Relaxed surfaces of Ba4Hf3O12 (C2/c)

Miller indices refer to the conventional cell with roughly a = 30.8 Å, b = 4.2 Å, c = 8.4 Å, beta = 97.8°. A slab's termination, or an adsorbate's site, needn't be the most stable one. Unless it was free, the lattice is the bulk crystal's, which may come from another functional.

A (100) slab (8 Ba, 6 Hf and 24 O atoms), relaxed in r2SCAN+rVV10:
38
Lattice="4.1621 0 0 0 8.3161 0 0 0 30.2068" pbc="T T F"
O 0.563 0.291 7.975
O 3.599 4.449 7.975
Ba 1.67 2.814 8.605
Ba 2.492 6.972 8.605
O 3.791 1.029 8.846
O 0.371 5.187 8.846
O 2.032 0.929 10.936
O 0.021 2.976 10.932
O 2.13 5.087 10.936
O 4.141 7.134 10.932
Hf 4.135 0.86 10.966
Hf 0.027 5.018 10.966
O 4.123 0.894 13.02
Ba 2.082 2.956 12.996
O 0.039 5.052 13.02
Ba 2.08 7.114 12.996
Hf 0 0.887 15.103
O 2.081 0.887 15.103
O 0.001 2.966 15.103
Hf 0 5.045 15.103
O 2.081 5.045 15.103
O 4.161 7.124 15.103
O 0.039 0.88 17.187
Ba 2.082 2.976 17.21
O 4.123 5.039 17.187
Ba 2.08 7.135 17.21
Hf 0.027 0.914 19.241
Hf 4.135 5.073 19.241
O 2.13 0.845 19.27
O 0.021 2.956 19.275
O 2.032 5.004 19.27
O 4.141 7.114 19.275
O 0.371 0.746 21.361
O 3.791 4.904 21.361
Ba 1.67 3.119 21.602
Ba 2.492 7.277 21.602
O 3.599 1.484 22.232
O 0.563 5.642 22.232
